Relaxed point defects in NaScZr2N4 (R-3m)

Each is one defect in a periodic cell, named by the atoms that it adds and removes. Nearby atoms may have rearranged, and its site needn't be the most stable one. Unless it was free, the lattice is the bulk crystal's, which may come from another functional.

One N vacancy (N47Na12Sc12Zr24), relaxed in PBEsol:
95
Lattice="9.705 5.6032 0 0 -11.2064 0 3.235 -14.9418 -10.8727" pbc="T T T"
N 4.851 -21.448 -9.117
N 3.263 -18.694 -9.12
N 9.678 -18.694 -9.121
N 4.882 -15.892 -9.118
N 8.061 -15.889 -9.117
N 11.316 -15.88 -9.13
N 3.235 -13.074 -9.149
N 6.47 -13.065 -9.131
N 9.705 -13.074 -9.15
N 11.33 -10.276 -9.128
N 8.088 -10.239 -9.119
Zr 3.24 -16.814 -8.116
Zr 9.694 -16.815 -8.119
Zr 4.846 -13.992 -8.143
Zr 8.088 -13.993 -8.14
Zr 11.303 -14.013 -8.143
Zr 3.22 -11.218 -8.141
Zr 6.467 -11.197 -8.119
Zr 9.714 -11.219 -8.141
Zr 11.336 -8.41 -8.141
Zr 4.768 -19.656 -8.048
Zr 6.466 -16.716 -8.046
Zr 8.166 -8.451 -8.048
N 4.842 -17.738 -6.699
N 6.474 -14.97 -6.713
N 3.224 -14.937 -6.72
N 9.72 -14.936 -6.72
N 4.854 -12.155 -6.72
N 8.086 -12.153 -6.719
N 11.312 -12.132 -6.72
N 6.472 -9.351 -6.699
N 3.259 -9.326 -6.712
N 9.681 -9.323 -6.714
N 8.097 -6.533 -6.7
N 11.333 -6.528 -6.719
Sc 6.471 -7.471 -5.45
Sc 4.842 -15.881 -5.421
Sc 3.235 -13.076 -5.44
Sc 6.47 -13.081 -5.436
Sc 9.705 -13.074 -5.441
Sc 1.623 -10.269 -5.436
Sc 4.862 -10.277 -5.422
Sc 8.077 -10.278 -5.422
Sc 11.317 -10.269 -5.435
Sc 3.235 -7.46 -5.422
Sc 9.704 -7.46 -5.422
Sc 8.097 -4.676 -5.422
N 1.618 -14.009 -4.176
N 4.851 -14.006 -4.176
N 3.234 -11.209 -4.173
N 6.469 -11.213 -4.17
N 9.706 -11.208 -4.174
N 1.615 -8.403 -4.177
N 4.85 -8.404 -4.173
N 8.087 -8.405 -4.172
N 3.229 -5.601 -4.169
N 6.469 -5.603 -4.171
N 9.711 -5.601 -4.17
N 8.086 -2.801 -4.175
Zr 1.62 -12.138 -2.749
Zr 4.853 -12.141 -2.749
Zr 3.236 -9.339 -2.744
Zr 6.471 -9.337 -2.743
Zr 9.704 -9.339 -2.747
Zr 1.615 -6.536 -2.749
Zr 4.856 -6.539 -2.744
Zr 8.086 -6.538 -2.741
Zr 3.234 -3.734 -2.742
Zr 6.473 -3.736 -2.747
Zr 9.707 -3.734 -2.747
Zr 8.089 -0.935 -2.746
N 1.619 -10.272 -1.753
N 4.853 -10.274 -1.754
N 3.234 -7.471 -1.751
N 6.468 -7.471 -1.75
N 9.704 -7.471 -1.751
N 8.088 -4.669 -1.754
N 9.705 -1.868 -1.751
N 8.086 0.933 -1.754
N 1.614 -4.669 -1.748
N 4.851 -4.67 -1.75
N 3.234 -1.868 -1.747
N 6.47 -1.871 -1.749
Na 1.616 -8.407 -0.013
Na 4.851 -8.409 -0.01
Na 3.232 -5.656 -0.037
Na 0.006 -5.6 -0.003
Na 6.462 -5.597 -0.001
Na 9.703 -5.601 -0.013
Na 1.572 -2.775 -0.038
Na 4.896 -2.775 -0.037
Na 8.09 -2.8 -0.012
Na 3.235 -0.009 -0.003
Na 6.472 -0.001 -0.012
Na 8.085 2.802 -0.01
